Relaxed crystal structures

MoB2 (R-3m), relaxed in r2SCAN+rVV10:
{"group": "R-3m", "cell": {"a": 3.01, "c": 20.842}, "sites": [["Mo", "6c", 0, 0, 0.0755], ["B", "6c", 0, 0, 0.1817], ["B", "6c", 0, 0, 0.3322]]}

Y2Mo4Al3B6 (R-3m), relaxed in r2SCAN+rVV10:
{"group": "R-3m", "cell": {"a": 5.434, "c": 22.675}, "sites": [["Mo", "6c", 0, 0, 0.4368], ["Mo", "6c", 0, 0, 0.2278], ["Y", "6c", 0, 0, 0.0795], ["Al", "9e", 0.5, 0, 0], ["B", "18g", 0.3342, 0, 0.5]]}

Mo3GaB3 (Cmcm), relaxed in r2SCAN+rVV10:
{"group": "Cmcm", "cell": {"a": 3.165, "b": 30.787, "c": 3.1}, "sites": [["Mo", "4c", 0, 0.4604, 0.25], ["Mo", "4c", 0, 0.0972, 0.25], ["Mo", "4c", 0, 0.8228, 0.25], ["Ga", "4c", 0, 0.7278, 0.25], ["B", "4c", 0, 0.0165, 0.25], ["B", "4c", 0, 0.379, 0.25], ["B", "4c", 0, 0.6522, 0.25]]}

MoGeB (Cmcm), relaxed in r2SCAN+rVV10:
{"group": "Cmcm", "cell": {"a": 3.192, "b": 13.987, "c": 3.166}, "sites": [["Mo", "4c", 0, 0.4053, 0.25], ["Ge", "4c", 0, 0.1957, 0.25], ["B", "4c", 0, 0.0295, 0.25]]}

NbGeB (Cmcm), relaxed in r2SCAN+rVV10:
{"group": "Cmcm", "cell": {"a": 3.34, "b": 13.925, "c": 3.22}, "sites": [["Nb", "4c", 0, 0.4055, 0.25], ["Ge", "4c", 0, 0.1973, 0.25], ["B", "4c", 0, 0.0293, 0.25]]}

Mo2Ga3B2 (Cmmm), relaxed in r2SCAN+rVV10:
{"group": "Cmmm", "cell": {"a": 2.977, "b": 21.145, "c": 3.021}, "sites": [["Ga", "2a", 0, 0, 0], ["Ga", "4j", 0, 0.3975, 0.5], ["Mo", "4i", 0, 0.1904, 0], ["B", "4j", 0, 0.273, 0.5]]}

Mo2Zn3B2 (Cmmm), relaxed in r2SCAN+rVV10:
{"group": "Cmmm", "cell": {"a": 3.086, "b": 16.737, "c": 3.177}, "sites": [["Zn", "2a", 0, 0, 0], ["Zn", "4j", 0, 0.4183, 0.5], ["Mo", "4i", 0, 0.1786, 0], ["B", "4j", 0, 0.2791, 0.5]]}

Mo4ZnB4 (P-4m2), relaxed in r2SCAN+rVV10:
{"group": "P-4m2", "cell": {"a": 3.104, "c": 19.907}, "sites": [["Mo", "2g", 0, 0.5, 0.0454], ["Mo", "2f", 0.5, 0.5, 0.1686], ["Mo", "2e", 0, 0, 0.2569], ["Mo", "2g", 0, 0.5, 0.3784], ["Zn", "2g", 0, 0.5, 0.5346], ["B", "2g", 0, 0.5, 0.9194], ["B", "2e", 0, 0, 0.1323], ["B", "2f", 0.5, 0.5, 0.2948], ["B", "2g", 0, 0.5, 0.6542]]}

Mo4ZnB4 (P-4m2), relaxed in r2SCAN:
{"group": "P-4m2", "cell": {"a": 3.109, "c": 19.971}, "sites": [["Mo", "2g", 0, 0.5, 0.0454], ["Mo", "2f", 0.5, 0.5, 0.1683], ["Mo", "2e", 0, 0, 0.2565], ["Mo", "2g", 0, 0.5, 0.3778], ["Zn", "2g", 0, 0.5, 0.5351], ["B", "2g", 0, 0.5, 0.9194], ["B", "2e", 0, 0, 0.132], ["B", "2f", 0.5, 0.5, 0.2944], ["B", "2g", 0, 0.5, 0.6549]]}

MgMo4B4 (P-4m2), relaxed in r2SCAN+rVV10:
{"group": "P-4m2", "cell": {"a": 3.115, "c": 20.908}, "sites": [["Mo", "2g", 0, 0.5, 0.0431], ["Mo", "2f", 0.5, 0.5, 0.1603], ["Mo", "2e", 0, 0, 0.2441], ["Mo", "2g", 0, 0.5, 0.3594], ["Mg", "2g", 0, 0.5, 0.5509], ["B", "2g", 0, 0.5, 0.9234], ["B", "2e", 0, 0, 0.1257], ["B", "2f", 0.5, 0.5, 0.2802], ["B", "2g", 0, 0.5, 0.6711]]}

Mo4CdB4 (P-4m2), relaxed in r2SCAN+rVV10:
{"group": "P-4m2", "cell": {"a": 3.101, "c": 21.332}, "sites": [["Mo", "2g", 0, 0.5, 0.0424], ["Mo", "2f", 0.5, 0.5, 0.1575], ["Mo", "2e", 0, 0, 0.24], ["Mo", "2g", 0, 0.5, 0.3534], ["Cd", "2g", 0, 0.5, 0.5504], ["B", "2g", 0, 0.5, 0.9247], ["B", "2e", 0, 0, 0.1236], ["B", "2f", 0.5, 0.5, 0.2755], ["B", "2g", 0, 0.5, 0.6777]]}

LiMo4B4 (P-4m2), relaxed in r2SCAN+rVV10:
{"group": "P-4m2", "cell": {"a": 3.108, "c": 20.217}, "sites": [["Mo", "2g", 0, 0.5, 0.0448], ["Mo", "2f", 0.5, 0.5, 0.1661], ["Mo", "2e", 0, 0, 0.2525], ["Mo", "2g", 0, 0.5, 0.3708], ["Li", "2g", 0, 0.5, 0.5401], ["B", "2g", 0, 0.5, 0.9206], ["B", "2e", 0, 0, 0.1303], ["B", "2f", 0.5, 0.5, 0.2904], ["B", "2g", 0, 0.5, 0.6577]]}

Mg3W4Mo4B8 (I-4m2), relaxed in r2SCAN+rVV10:
{"group": "I-4m2", "cell": {"a": 3.122, "c": 46.243}, "sites": [["W", "4f", 0, 0.5, 0.0193], ["W", "4e", 0, 0, 0.5721], ["Mo", "4e", 0, 0, 0.1099], ["Mo", "4f", 0, 0.5, 0.162], ["Mg", "4f", 0, 0.5, 0.7973], ["Mg", "2c", 0, 0.5, 0.25], ["B", "4f", 0, 0.5, 0.9657], ["B", "4e", 0, 0, 0.0569], ["B", "4e", 0, 0, 0.6263], ["B", "4f", 0, 0.5, 0.8517]]}

MgMo4B4 (P-4m2), relaxed in r2SCAN+rVV10:
{"group": "P-4m2", "cell": {"a": 3.117, "c": 10.307}, "sites": [["Mo", "2g", 0, 0.5, 0.0833], ["Mo", "2f", 0.5, 0.5, 0.3172], ["Mg", "1d", 0, 0, 0.5], ["B", "2g", 0, 0.5, 0.842], ["B", "2e", 0, 0, 0.2575]]}

MgMo4B4 (Pmmn), relaxed in r2SCAN+rVV10:
{"group": "Pmmn", "origin": 2, "cell": {"a": 3.148, "b": 3.081, "c": 20.916}, "sites": [["Mo", "2a", 0.25, 0.25, 0.0434], ["Mo", "2b", 0.25, 0.75, 0.1605], ["Mo", "2b", 0.25, 0.75, 0.7558], ["Mo", "2a", 0.25, 0.25, 0.6402], ["Mg", "2a", 0.25, 0.25, 0.4492], ["B", "2a", 0.25, 0.25, 0.9234], ["B", "2b", 0.25, 0.75, 0.8746], ["B", "2b", 0.25, 0.75, 0.2807], ["B", "2a", 0.25, 0.25, 0.3289]]}
